Relaxed structures from a DFT study of an O vacancy near the interface of nitrided SiO2 on the polar faces of 4H-SiC

They can include metastable forms and reference structures, such as a clean host or a free molecule. Learned potentials proposed many of the starting structures, and made any amorphous part.

A periodic cell (C83H3N13O61Si122, charge +1, net moment 1 μB), relaxed in r2SCAN:
282
Lattice="11.0972 0 0 -0.4268 11.089 0 -0.4669 -0.38 26.8402" pbc="T T T"
C 8.003 0.661 0.544
C 2.039 2.049 0.717
C 6.348 6.501 0.749
C 3.292 7.274 0.688
C 0.215 7.931 0.684
C 10.13 2.919 0.775
C 1.217 5.044 0.849
N 5.015 1.364 0.909
N 7.106 3.587 0.941
N 8.382 8.768 0.879
N 5.413 9.547 0.86
N 2.459 10.234 0.933
N 10.553 10.955 0.881
N 4.2 4.27 0.962
N 9.259 5.809 0.996
Si 9.754 1.116 1.313
Si 5.031 7.833 1.282
Si 2.002 8.535 1.331
Si 10.055 9.269 1.299
Si 7.105 9.965 1.27
Si 1.591 0.308 1.36
Si 6.673 1.897 1.352
Si 3.767 2.579 1.367
Si 0.773 3.321 1.422
Si 8.786 4.125 1.426
Si 5.847 4.764 1.426
Si 2.949 5.501 1.42
Si 8.055 7.056 1.404
Si 4.146 10.739 1.362
Si -0.151 6.237 1.467
C 1.585 0.365 3.243
C 9.69 1.119 3.204
C 6.721 1.84 3.232
C 5 7.758 3.193
C 1.999 8.484 3.224
C 10.133 9.226 3.205
C 7.136 10.013 3.183
C 4.15 10.72 3.243
C 3.722 2.578 3.254
C 0.75 3.321 3.282
C 8.838 4.073 3.287
C 5.866 4.812 3.289
C 2.888 5.55 3.285
C -0.113 6.274 3.312
C 7.988 7.043 3.273
Si 8.846 10.472 3.847
Si 6.282 0.124 3.878
Si 3.294 0.856 3.891
Si 0.309 1.592 3.883
Si 8.416 2.341 3.887
Si 5.433 3.078 3.897
Si 2.46 3.817 3.91
Si 10.554 4.55 3.921
Si 7.564 5.315 3.919
Si 4.589 6.048 3.901
Si 1.598 6.774 3.907
Si 9.697 7.525 3.905
Si 6.705 8.279 3.862
Si 3.716 8.992 3.864
Si 0.73 9.725 3.874
C 8.842 10.47 5.748
C 6.282 0.128 5.775
C 3.296 0.863 5.781
C 0.306 1.597 5.771
C 8.418 2.341 5.776
C 5.44 3.082 5.781
C 2.453 3.824 5.79
C 10.554 4.559 5.796
C 7.564 5.314 5.796
C 4.587 6.051 5.786
C 1.594 6.78 5.793
C 9.694 7.527 5.788
C 6.701 8.272 5.766
C 3.717 8.993 5.768
C 0.733 9.726 5.768
Si 1.587 0.36 6.397
Si 9.696 1.1 6.391
Si 6.713 1.85 6.414
Si 3.733 2.59 6.409
Si 0.742 3.326 6.406
Si 8.839 4.075 6.405
Si 5.858 4.814 6.419
Si 2.882 5.553 6.413
Si -0.121 6.295 6.409
Si 7.985 7.04 6.417
Si 5 7.773 6.415
Si 2.014 8.503 6.42
Si 10.124 9.248 6.409
Si 7.134 9.989 6.404
Si 4.147 10.719 6.411
C 1.59 0.36 8.275
C 9.695 1.099 8.269
C 6.711 1.857 8.301
C 3.738 2.598 8.286
C 0.742 3.331 8.284
C 8.833 4.083 8.275
C 5.853 4.816 8.306
C 2.883 5.557 8.291
C -0.128 6.303 8.284
C 7.986 7.039 8.307
C 4.997 7.772 8.306
C 2.011 8.506 8.317
C 10.124 9.255 8.301
C 7.132 9.989 8.296
C 4.145 10.721 8.306
Si -0.111 -0.11 8.932
Si 7.991 0.624 8.932
Si 5.002 1.361 8.937
Si 2.039 2.075 8.887
Si 10.099 2.833 8.865
Si 7.136 3.588 8.934
Si 4.149 4.322 8.947
Si 1.169 5.091 8.89
Si 9.273 5.8 8.932
Si 6.277 6.542 8.944
Si 8.417 8.767 8.938
Si 5.425 9.49 8.945
Si 3.293 7.275 8.957
Si 0.297 8.017 8.95
Si 2.435 10.23 8.953
C 2.048 2.068 10.748
C 10.091 2.836 10.714
C -0.105 -0.098 10.837
C 7.992 0.632 10.829
C 4.996 1.365 10.833
C 7.142 3.596 10.829
C 1.169 5.106 10.752
C 9.276 5.801 10.834
C 6.279 6.544 10.84
C 8.418 8.778 10.832
C 5.418 9.483 10.845
C 4.15 4.328 10.857
C 3.283 7.271 10.865
C 0.284 8.017 10.86
C 2.428 10.229 10.866
Si 0.736 3.334 11.156
Si 9.714 1.143 11.435
Si 6.703 1.872 11.442
Si 8.87 4.065 11.438
Si 7.994 7.048 11.441
Si 1.593 0.395 11.503
Si 3.708 2.6 11.465
Si 5.868 4.822 11.481
Si 2.848 5.541 11.494
Si -0.117 6.277 11.493
Si 4.989 7.752 11.497
Si 1.987 8.497 11.493
Si 10.123 9.28 11.476
Si 7.123 9.999 11.456
Si 4.144 10.726 11.465
C 0.738 3.332 12.881
C 9.729 1.173 13.333
C 6.687 1.886 13.314
C 8.002 7.062 13.307
C 7.114 10.012 13.345
C 3.692 2.614 13.376
C 8.905 4.055 13.358
C 5.906 4.835 13.398
C 2.826 5.508 13.437
C 4.97 7.727 13.422
C 1.968 8.492 13.383
C 10.116 9.315 13.386
C 4.141 10.715 13.358
C 1.594 0.421 13.496
C -0.125 6.258 13.454
Si 0.361 1.843 13.904
Si 8.411 2.364 13.921
Si 2.215 3.74 13.898
Si -0.371 4.387 13.907
Si 7.665 5.334 13.928
Si 3.684 8.989 13.94
Si 8.811 10.556 13.941
Si 6.259 0.163 13.952
Si 3.337 0.891 14.009
Si 5.426 3.131 13.994
Si 9.679 7.59 13.966
Si 6.701 8.267 13.977
Si 4.554 5.968 14.059
Si 1.571 6.742 14.095
Si 0.715 9.753 14.079
C 0.735 3.304 15.203
O 7.953 5.456 15.547
H 6.714 8.261 15.459
O 3.643 0.969 15.636
O 8.4 2.199 15.563
O 3.481 8.961 15.566
O 8.572 10.738 15.582
N 6.312 0.415 15.704
O 4.552 5.688 15.703
N 9.503 7.793 15.682
N 5.378 3.108 15.762
N 0.721 9.455 15.837
N 1.634 6.822 15.881
Si 7.942 0.759 16.181
Si 5.059 1.468 16.297
H 0.717 3.28 16.292
Si 2.125 8.47 16.311
Si 8.984 6.332 16.435
Si 5 4.5 16.736
O 10.356 5.465 16.722
Si -0.638 8.801 16.72
Si 0.608 6.282 17.188
O 6.098 5.183 17.738
O 0.03 7.712 17.742
O 7.987 0.868 17.764
O 3.89 3.931 17.825
O 8.21 6.783 17.754
O 2.584 8.491 17.844
O 4.884 1.517 17.917
O 9.73 9.69 17.88
Si 6.845 6.389 18.504
O 1.159 5.685 18.62
O 5.925 7.723 18.636
Si 3.962 2.59 18.743
O 0.231 0.653 18.892
O 2.479 1.995 18.994
Si 7.602 0.41 19.244
O 5.984 10.396 19.268
Si 9.956 10.472 19.27
Si 2.466 8.885 19.388
O 2.044 10.444 19.463
Si 1.68 0.76 19.617
Si 5.53 8.884 19.69
O 8.939 -0.244 19.866
O 7.392 5.924 19.951
Si 0.677 6.41 20.026
O 3.955 8.807 20.02
O 7.377 1.777 20.081
O 10.129 6.298 20.106
O 1.434 7.864 20.122
O 4.599 2.812 20.208
O -0.452 9.825 20.639
O 8.888 3.972 20.747
Si 8.784 5.608 20.712
O 6.33 8.534 21.057
O 1.353 0.892 21.225
Si 7.888 2.8 21.227
O 1.163 5.658 21.387
Si 5.115 2.623 21.715
O 6.53 3.41 21.869
Si 0.174 10.688 21.878
O 5.453 1.076 22.122
O 8.578 6.152 22.214
O 8.706 1.948 22.368
O 7.51 10.503 22.372
Si 6.56 9.187 22.489
O 3.993 3.099 22.755
O 1.221 9.907 22.831
O 10.489 0.064 22.88
Si 8.962 0.482 22.927
Si 1.286 5.77 22.988
O 5.194 9.74 23.138
Si 5.247 0.185 23.447
O 2.33 6.919 23.439
O 7.294 8.157 23.441
O 1.841 4.362 23.534
Si 7.728 6.606 23.485
O 6.408 5.686 23.66
O -0.105 6.089 23.738
O 3.708 0.235 23.843
Si 3.193 3.658 24.031
Si 2.038 10.349 24.167
O 6.205 0.714 24.695
O 4.594 7.306 24.664
O 4.21 4.672 24.772
Si 5.303 5.854 24.82
O 8.637 6.561 24.8
Si 2.997 7.512 24.777
O 2.604 9.056 24.919
O 1.527 0.122 25.148
O 2.683 2.526 25.069
Si 10.113 6.032 25.093
O 0.002 2.164 25.19
O 8.398 2.171 25.223
O 9.911 4.437 25.427
Si 7.571 0.804 25.545
Si 1.468 1.648 25.693
Si 9.786 2.879 25.809
O 2.537 6.695 26.109
O -0.286 7.115 26.116
O 6.139 5.863 26.195
H 0.798 4.678 26.598

A periodic cell (C83H3N13O61Si122), relaxed in r2SCAN:
282
Lattice="11.0972 0 0 -0.4268 11.089 0 -0.4669 -0.38 26.8402" pbc="T T T"
C 7.972 0.636 0.64
C 2.035 2.029 0.732
C 3.292 7.267 0.711
C 0.207 7.911 0.704
C 10.111 2.889 0.775
C 6.338 6.493 0.776
N 5.001 1.342 0.936
C 1.206 5.024 0.864
N 8.373 8.753 0.917
N 5.403 9.532 0.894
N 2.446 10.217 0.95
N 10.542 10.937 0.912
N 7.099 3.576 0.968
N 4.194 4.253 0.982
N 9.249 5.797 1.016
Si 9.687 1.088 1.315
Si 6.706 1.844 1.335
Si 5.03 7.831 1.31
Si 1.992 8.522 1.345
Si 10.04 9.26 1.304
Si 7.108 9.997 1.293
Si 1.569 0.292 1.37
Si 3.767 2.554 1.379
Si 0.745 3.294 1.415
Si 8.776 4.095 1.417
Si 5.849 4.739 1.438
Si 2.942 5.482 1.424
Si 8.05 7.051 1.421
Si 4.142 10.73 1.372
Si -0.163 6.218 1.479
C 9.689 1.104 3.236
C 4.993 7.745 3.223
C 1.992 8.471 3.244
C 10.126 9.211 3.225
C 7.125 9.987 3.227
C 1.579 0.352 3.263
C 6.702 1.837 3.257
C 3.714 2.566 3.275
C 0.74 3.305 3.292
C 8.833 4.057 3.299
C 5.856 4.801 3.309
C 2.88 5.538 3.297
C -0.12 6.258 3.331
C 7.98 7.027 3.298
C 4.141 10.707 3.265
Si 6.279 0.118 3.888
Si 3.288 0.844 3.9
Si 0.296 1.577 3.892
Si 8.404 2.322 3.891
Si 5.43 3.062 3.907
Si 2.449 3.802 3.912
Si 10.544 4.53 3.924
Si 7.559 5.297 3.924
Si 4.583 6.034 3.91
Si 1.591 6.76 3.913
Si 9.69 7.512 3.914
Si 6.7 8.268 3.882
Si 3.711 8.982 3.875
Si 0.721 9.714 3.882
Si 8.836 10.461 3.859
C 6.277 0.118 5.797
C 3.292 0.853 5.8
C 0.305 1.587 5.791
C 8.413 2.33 5.794
C 5.432 3.075 5.803
C 2.447 3.814 5.804
C 10.55 4.546 5.81
C 7.559 5.3 5.812
C 4.58 6.041 5.803
C 1.59 6.77 5.809
C 9.69 7.515 5.805
C 6.696 8.257 5.792
C 3.713 8.984 5.788
C 0.73 9.716 5.786
C 8.839 10.458 5.772
Si 1.585 0.352 6.404
Si 9.692 1.091 6.397
Si 6.708 1.841 6.42
Si 3.729 2.582 6.415
Si 0.738 3.315 6.412
Si 8.835 4.061 6.41
Si 5.854 4.803 6.426
Si 2.877 5.542 6.418
Si -0.126 6.282 6.413
Si 7.981 7.027 6.423
Si 4.995 7.762 6.424
Si 2.01 8.494 6.426
Si 10.12 9.238 6.416
Si 7.13 9.978 6.411
Si 4.144 10.711 6.418
C 1.59 0.351 8.292
C 9.695 1.091 8.285
C 6.71 1.849 8.318
C 3.736 2.59 8.302
C 0.741 3.323 8.301
C 8.832 4.074 8.289
C 5.852 4.808 8.322
C 2.881 5.548 8.305
C -0.129 6.293 8.297
C 7.986 7.03 8.322
C 4.995 7.763 8.323
C 2.01 8.498 8.332
C 10.124 9.246 8.316
C 7.131 9.98 8.313
C 4.143 10.714 8.323
Si -0.111 -0.118 8.937
Si 7.991 0.617 8.937
Si 5.002 1.354 8.945
Si 2.039 2.067 8.896
Si 10.099 2.826 8.872
Si 7.136 3.58 8.94
Si 1.168 5.082 8.897
Si 9.272 5.791 8.936
Si 6.276 6.535 8.949
Si 8.417 8.759 8.942
Si 4.148 4.315 8.953
Si 3.291 7.267 8.963
Si 0.298 8.007 8.953
Si 5.424 9.483 8.951
Si 2.435 10.223 8.961
C 10.094 2.831 10.727
C -0.1 -0.103 10.849
C 7.995 0.627 10.841
C 4.999 1.36 10.85
C 2.051 2.063 10.764
C 7.144 3.59 10.842
C 1.17 5.1 10.764
C 9.276 5.794 10.845
C 8.422 8.772 10.843
C 4.151 4.323 10.869
C 6.28 6.541 10.851
C 3.284 7.265 10.879
C 0.288 8.008 10.868
C 5.42 9.479 10.858
C 2.431 10.222 10.883
Si 0.739 3.329 11.164
Si 9.718 1.139 11.436
Si 6.708 1.866 11.45
Si 8.871 4.059 11.445
Si 7.996 7.043 11.443
Si 1.599 0.39 11.511
Si 3.711 2.596 11.473
Si 5.871 4.818 11.482
Si 2.849 5.536 11.499
Si -0.118 6.27 11.493
Si 4.991 7.748 11.5
Si 1.988 8.49 11.5
Si 10.13 9.272 11.472
Si 7.127 9.993 11.456
Si 4.149 10.721 11.475
C 0.743 3.329 12.893
C 9.738 1.169 13.337
C 6.696 1.882 13.329
C 8.006 7.059 13.315
C 7.124 10.007 13.35
C 3.7 2.615 13.393
C 8.907 4.05 13.375
C 5.912 4.837 13.4
C 2.829 5.507 13.448
C 4.973 7.728 13.429
C 1.969 8.487 13.396
C 10.132 9.307 13.383
C 4.152 10.713 13.377
C 1.607 0.421 13.52
C -0.129 6.252 13.456
Si 0.368 1.841 13.915
Si 8.423 2.356 13.932
Si 2.22 3.74 13.908
Si -0.369 4.384 13.913
Si 7.667 5.334 13.934
Si 3.687 8.986 13.946
Si 8.831 10.543 13.917
Si 6.276 0.156 13.959
Si 3.354 0.893 14.029
Si 5.438 3.136 13.994
Si 9.684 7.589 13.964
Si 6.706 8.264 13.98
Si 4.559 5.971 14.057
Si 1.561 6.732 14.093
Si 0.723 9.755 14.089
C 0.735 3.308 15.216
H 6.717 8.262 15.463
O 8.436 2.17 15.582
O 7.943 5.466 15.558
O 3.473 8.959 15.573
O 8.624 10.7 15.564
N 6.358 0.406 15.725
O 3.693 0.982 15.656
O 4.573 5.703 15.704
N 9.502 7.808 15.682
N 5.425 3.124 15.763
N 1.591 6.808 15.876
N 0.722 9.463 15.862
Si 8 0.714 16.166
Si 5.115 1.484 16.298
H 0.719 3.289 16.306
Si 2.121 8.434 16.301
Si 8.961 6.361 16.44
Si 5.042 4.523 16.73
Si 10.438 8.827 16.724
O 10.32 5.49 16.766
Si 0.578 6.308 17.212
O 6.12 5.22 17.749
O 8.175 6.866 17.734
O 8.166 0.711 17.757
O 3.937 3.953 17.814
O 0.01 7.755 17.758
O 2.634 8.297 17.816
O 4.984 1.544 17.923
O 9.667 9.73 17.899
Si 6.823 6.461 18.503
O 1.127 5.715 18.643
O 5.871 7.773 18.626
Si 4.006 2.605 18.713
O 0.233 0.752 18.83
O 2.516 1.983 18.794
O 1.969 10.397 19.101
Si 7.589 0.497 19.212
Si 10.021 10.551 19.221
Si 2.465 8.867 19.295
O 6.126 10.379 19.34
Si 1.752 0.748 19.434
Si 5.514 8.896 19.735
O 7.27 1.933 19.835
O 9.059 0.07 20.044
O 7.378 6.074 19.962
O 3.927 8.97 19.97
Si 0.671 6.448 20.058
O 10.12 6.404 20.12
O 1.468 7.888 20.124
O 4.504 2.793 20.221
O -0.369 9.822 20.499
O 8.838 4.066 20.574
Si 8.77 5.699 20.7
Si 7.809 2.919 21.036
O 1.602 0.794 21.059
O 6.192 8.461 21.119
O 1.134 5.688 21.411
Si 5.093 2.634 21.718
O 6.482 3.498 21.733
Si 0.31 10.685 21.75
Si 9.051 0.388 21.868
O 8.639 1.912 21.998
O 5.499 1.112 22.097
O 8.575 6.116 22.232
O 7.536 10.4 22.162
O 10.509 0.199 22.458
Si 6.538 9.179 22.522
O 4.007 3.126 22.774
O 1.205 9.908 22.817
Si 1.27 5.768 23.026
O 5.234 9.819 23.176
O 7.297 8.13 23.422
Si 5.29 0.279 23.502
O 1.856 4.358 23.523
Si 7.723 6.586 23.511
O 2.297 6.934 23.46
O 3.693 0.267 23.717
O 6.406 5.663 23.678
O -0.125 6.051 23.767
Si 3.198 3.658 24.062
Si 2.067 10.382 24.14
O 4.594 7.303 24.623
O 6.138 0.87 24.725
O 4.196 4.686 24.802
Si 5.3 5.856 24.837
O 8.632 6.544 24.817
Si 3.005 7.534 24.781
O 2.643 9.089 24.881
O 1.548 0.131 25.124
O 2.694 2.523 25.087
Si 10.091 5.976 25.132
O 8.412 2.082 25.171
O 0.029 2.188 25.205
Si 7.751 0.48 25.272
O 9.88 4.393 25.446
Si 1.465 1.647 25.706
Si 9.72 2.796 25.771
O 2.551 6.733 26.119
O -0.293 7.072 26.138
O 6.123 5.892 26.213
H 0.769 4.651 26.613

A periodic cell (C83H3N13O61Si122, charge +1, net moment 1 μB), relaxed in r2SCAN:
282
Lattice="11.0972 0 0 -0.4268 11.089 0 -0.4669 -0.38 26.8402" pbc="T T T"
C 7.966 0.641 0.634
C 2.025 2.037 0.729
C 3.281 7.269 0.709
C 0.197 7.914 0.698
C 10.097 2.893 0.773
C 6.33 6.506 0.774
N 4.986 1.352 0.942
C 1.196 5.031 0.859
N 8.364 8.759 0.904
N 5.394 9.541 0.888
N 2.44 10.224 0.946
N 10.537 10.942 0.899
N 7.103 3.613 1.005
N 4.188 4.263 0.983
N 9.247 5.807 1.014
Si 9.71 1.092 1.325
Si 5.017 7.835 1.309
Si 1.984 8.526 1.343
Si 10.035 9.261 1.308
Si 7.091 9.975 1.299
Si 1.569 0.298 1.373
Si 6.662 1.888 1.374
Si 3.751 2.57 1.387
Si 0.742 3.304 1.419
Si 8.779 4.122 1.446
Si 2.932 5.491 1.43
Si 8.042 7.056 1.423
Si 4.128 10.733 1.384
Si 5.834 4.769 1.456
Si -0.166 6.228 1.484
C 9.677 1.112 3.228
C 4.985 7.753 3.219
C 1.985 8.478 3.239
C 10.12 9.219 3.22
C 7.118 10.002 3.216
C 1.571 0.359 3.259
C 6.695 1.847 3.264
C 3.706 2.575 3.276
C 0.733 3.313 3.289
C 8.833 4.068 3.309
C 5.847 4.813 3.318
C 2.872 5.545 3.298
C -0.125 6.266 3.331
C 7.974 7.036 3.295
C 4.134 10.715 3.266
Si 6.269 0.125 3.895
Si 3.28 0.852 3.905
Si 0.292 1.585 3.894
Si 8.4 2.334 3.9
Si 5.418 3.076 3.919
Si 2.442 3.811 3.919
Si 10.543 4.541 3.935
Si 7.553 5.308 3.934
Si 4.573 6.045 3.919
Si 1.585 6.769 3.919
Si 9.685 7.519 3.918
Si 6.692 8.275 3.883
Si 3.703 8.988 3.88
Si 0.716 9.72 3.885
Si 8.831 10.466 3.861
C 6.273 0.124 5.796
C 3.288 0.86 5.799
C 0.299 1.593 5.787
C 8.409 2.336 5.794
C 5.428 3.082 5.805
C 2.442 3.82 5.804
C 10.548 4.553 5.813
C 7.556 5.308 5.814
C 4.575 6.049 5.806
C 1.586 6.777 5.809
C 9.687 7.522 5.804
C 6.692 8.265 5.788
C 3.708 8.99 5.786
C 0.725 9.722 5.783
C 8.834 10.464 5.767
Si 1.58 0.357 6.407
Si 9.689 1.096 6.402
Si 6.704 1.847 6.426
Si 3.724 2.588 6.421
Si 0.734 3.321 6.418
Si 8.832 4.069 6.415
Si 5.849 4.811 6.432
Si 2.873 5.549 6.425
Si -0.129 6.29 6.419
Si 7.978 7.034 6.428
Si 4.991 7.77 6.429
Si 2.006 8.5 6.431
Si 10.116 9.244 6.419
Si 7.126 9.984 6.415
Si 4.139 10.717 6.423
C 1.588 0.356 8.29
C 9.693 1.095 8.283
C 6.708 1.854 8.317
C 3.734 2.595 8.302
C 0.739 3.327 8.3
C 8.83 4.079 8.29
C 5.85 4.813 8.323
C 2.879 5.553 8.306
C -0.13 6.299 8.297
C 7.983 7.035 8.322
C 4.993 7.769 8.322
C 2.009 8.503 8.331
C 10.122 9.251 8.315
C 7.129 9.985 8.311
C 4.141 10.719 8.323
Si -0.112 -0.114 8.939
Si 7.989 0.621 8.939
Si 5 1.359 8.948
Si 2.037 2.071 8.898
Si 10.098 2.83 8.874
Si 7.134 3.584 8.943
Si 1.166 5.086 8.899
Si 9.27 5.796 8.939
Si 8.415 8.764 8.945
Si 4.146 4.319 8.957
Si 6.275 6.54 8.952
Si 3.29 7.272 8.966
Si 0.296 8.012 8.957
Si 5.423 9.488 8.954
Si 2.434 10.227 8.964
C 10.095 2.834 10.726
C -0.099 -0.101 10.848
C 7.996 0.63 10.84
C 5 1.363 10.849
C 2.052 2.065 10.764
C 7.144 3.593 10.842
C 1.171 5.102 10.764
C 9.277 5.797 10.844
C 8.423 8.775 10.842
C 4.151 4.325 10.87
C 6.28 6.544 10.851
C 3.284 7.269 10.879
C 0.289 8.011 10.868
C 5.421 9.482 10.858
C 2.433 10.226 10.884
Si 0.74 3.331 11.165
Si 9.72 1.142 11.435
Si 8.872 4.061 11.443
Si 7.997 7.045 11.444
Si 1.6 0.392 11.513
Si 6.709 1.868 11.45
Si 3.712 2.598 11.475
Si 5.871 4.821 11.483
Si 2.849 5.539 11.501
Si -0.116 6.273 11.494
Si 4.992 7.751 11.503
Si 1.99 8.494 11.503
Si 10.132 9.274 11.473
Si 7.128 9.996 11.458
Si 4.151 10.724 11.477
C 0.746 3.33 12.892
C 9.742 1.17 13.334
C 6.699 1.882 13.329
C 8.008 7.06 13.314
C 3.702 2.615 13.392
C 8.911 4.052 13.369
C 5.914 4.837 13.4
C 2.832 5.508 13.448
C 4.976 7.729 13.432
C 1.972 8.49 13.398
C 10.135 9.307 13.383
C 7.128 10.007 13.35
C 4.157 10.714 13.378
C 1.609 0.422 13.52
C -0.124 6.254 13.457
Si 0.371 1.842 13.914
Si 8.427 2.359 13.926
Si 2.223 3.74 13.909
Si -0.365 4.384 13.912
Si 7.671 5.332 13.93
Si 3.691 8.988 13.948
Si 8.836 10.543 13.914
Si 6.282 0.157 13.961
Si 3.356 0.893 14.029
Si 5.439 3.135 13.991
Si 9.688 7.588 13.961
Si 6.71 8.264 13.982
Si 4.562 5.971 14.057
Si 1.568 6.735 14.095
Si 0.725 9.756 14.09
C 0.738 3.307 15.215
H 6.723 8.263 15.464
O 8.445 2.177 15.576
O 7.956 5.455 15.553
O 3.477 8.969 15.575
O 8.637 10.7 15.562
N 6.371 0.406 15.731
O 3.698 0.975 15.657
O 4.575 5.7 15.705
N 9.509 7.797 15.682
N 5.424 3.118 15.76
N 1.608 6.814 15.879
N 0.721 9.464 15.866
Si 8.017 0.72 16.157
Si 5.119 1.48 16.296
H 0.721 3.287 16.305
Si 2.126 8.444 16.304
Si 8.985 6.339 16.43
Si 5.038 4.513 16.723
Si 10.441 8.813 16.722
O 10.349 5.477 16.75
Si 0.596 6.303 17.207
O 6.131 5.19 17.738
O 8.216 6.819 17.742
O 8.217 0.727 17.75
O 3.932 3.949 17.814
O 0.021 7.747 17.759
O 2.638 8.332 17.823
O 4.983 1.543 17.923
O 9.653 9.697 17.91
Si 6.841 6.435 18.473
O 5.898 7.762 18.537
O 1.137 5.711 18.644
Si 3.999 2.6 18.706
O 0.242 0.704 18.838
O 2.511 1.975 18.808
Si 7.586 0.5 19.175
O 2.033 10.399 19.2
Si 10.023 10.509 19.227
Si 2.506 8.853 19.321
O 6.097 10.403 19.254
Si 1.758 0.738 19.458
Si 5.563 8.888 19.641
O 7.277 1.925 19.826
O 7.365 6.061 19.951
O 3.99 8.899 19.974
O 9.029 0.01 20.063
Si 0.675 6.448 20.05
O 10.12 6.415 20.117
O 1.494 7.877 20.136
O 4.505 2.785 20.219
O -0.368 9.8 20.517
O 8.844 4.068 20.559
Si 8.767 5.703 20.678
Si 7.825 2.915 21.017
O 6.409 8.501 20.957
O 1.565 0.814 21.081
O 1.118 5.678 21.407
Si 5.102 2.62 21.705
O 6.498 3.468 21.741
Si 9.049 0.372 21.837
Si 0.304 10.68 21.758
O 8.665 1.904 21.971
O 5.511 1.088 22.074
O 8.564 6.107 22.218
O 7.537 10.447 22.344
Si 6.566 9.145 22.415
O 10.489 0.16 22.472
O 4.034 3.083 22.792
O 1.225 9.917 22.818
O 5.141 9.688 22.909
Si 1.259 5.745 23.017
Si 5.297 0.124 23.366
O 7.252 8.112 23.39
O 1.865 4.335 23.495
Si 7.711 6.572 23.492
O 2.276 6.917 23.465
O 6.401 5.644 23.682
O 3.751 0.221 23.77
O -0.132 5.998 23.779
Si 3.202 3.646 24.051
Si 2.075 10.365 24.151
O 6.343 0.439 24.563
O 4.58 7.294 24.624
O 4.194 4.673 24.798
Si 5.291 5.85 24.837
O 8.623 6.561 24.799
Si 2.988 7.511 24.782
O 2.623 9.065 24.896
O 1.557 0.135 25.117
O 2.694 2.517 25.084
Si 10.067 5.96 25.13
O 8.445 1.954 25.159
O 0.02 2.176 25.196
O 9.8 4.367 25.424
Si 1.467 1.647 25.706
Si 7.137 1.159 25.791
Si 9.729 2.781 25.782
O 2.54 6.711 26.121
O -0.313 7.054 26.137
O 6.115 5.884 26.214
H 0.768 4.665 26.607
